Relaxed structures: In0.8125Ga0.1875As/In0.875Al0.125As on In0.875Al0.125As(001)

Each layer is strained to the substrate's lattice, and an alloy is one quasirandom cell.

A superlattice of the two layers (Al3As48Ga5In40), relaxed in r2SCAN:
96
Lattice="8.5334 0 0 0 8.5334 0 0 0 35.9979" pbc="T T T"
In 8.513 4.284 0.738
In 4.283 8.518 0.75
In 8.509 8.513 0.745
Ga 4.282 4.29 0.759
As 2.226 4.27 2.131
As 2.138 0.003 2.242
As 6.305 4.36 2.217
As 6.384 8.432 2.328
In 2.174 2.173 3.712
In 6.364 2.165 3.71
In 2.165 6.365 3.712
Ga 6.36 6.361 3.711
As 8.432 6.384 5.092
As 0.002 2.138 5.178
As 4.36 6.304 5.206
As 4.27 2.229 5.293
Ga 4.289 4.283 6.672
In 8.518 4.284 6.669
In 4.285 8.514 6.682
In 8.513 8.509 6.674
As 2.235 4.281 8.08
As 6.304 4.267 8.11
As 6.39 0.002 8.229
As 2.142 8.527 8.197
In 2.175 2.175 9.694
In 6.365 2.174 9.702
In 2.174 6.365 9.686
In 6.362 6.362 9.694
As 8.527 2.141 11.193
As 0.002 6.391 11.161
As 4.281 2.233 11.307
As 4.266 6.304 11.277
Ga 4.282 4.288 12.71
In 8.514 4.284 12.708
In 4.283 8.518 12.72
In 8.509 8.513 12.719
As 2.233 4.27 14.09
As 2.14 0.002 14.215
As 6.299 4.36 14.176
As 6.383 8.433 14.299
In 2.181 2.178 15.676
In 6.356 2.17 15.676
In 2.173 6.36 15.677
Ga 6.356 6.357 15.673
As 8.433 6.368 17.044
As 0.002 2.154 17.13
As 4.363 6.296 17.182
As 4.269 2.237 17.272
In 8.515 4.284 18.647
In 4.283 8.513 18.647
In 8.513 8.509 18.592
Al 4.287 4.283 18.656
As 2.232 4.281 20.061
As 6.301 4.266 20.092
As 2.117 8.525 20.133
As 6.414 0.002 20.163
In 2.145 6.385 21.647
In 2.146 2.153 21.653
In 6.388 2.152 21.662
In 6.388 6.384 21.653
As 4.275 2.132 23.217
As 8.524 2.142 23.196
As -0.001 6.391 23.167
As 4.266 6.403 23.188
In 4.289 4.285 24.73
In 8.51 4.284 24.726
In 4.287 8.516 24.736
In 8.509 8.515 24.731
As 2.14 0 26.238
As 2.131 4.267 26.215
As 6.402 4.369 26.307
As 6.388 8.431 26.328
In 2.153 2.147 27.749
In 6.384 2.144 27.745
Al 6.385 6.386 27.749
In 2.15 6.388 27.752
As 8.432 6.411 29.148
As 0.001 2.119 29.24
As 4.368 6.303 29.22
As 4.269 2.23 29.309
Al 4.285 4.285 30.687
In 8.518 4.287 30.701
In 4.284 8.513 30.701
In 8.515 8.509 30.749
As 2.24 4.279 32.101
As 6.294 4.267 32.129
As 2.157 8.527 32.242
As 6.375 0.001 32.272
In 2.179 2.181 33.728
In 6.36 2.18 33.734
In 2.177 6.357 33.719
In 6.357 6.355 33.727
As 8.526 2.142 35.219
As 0.001 6.389 35.188
As 4.28 2.241 35.346
As 4.266 6.297 35.316
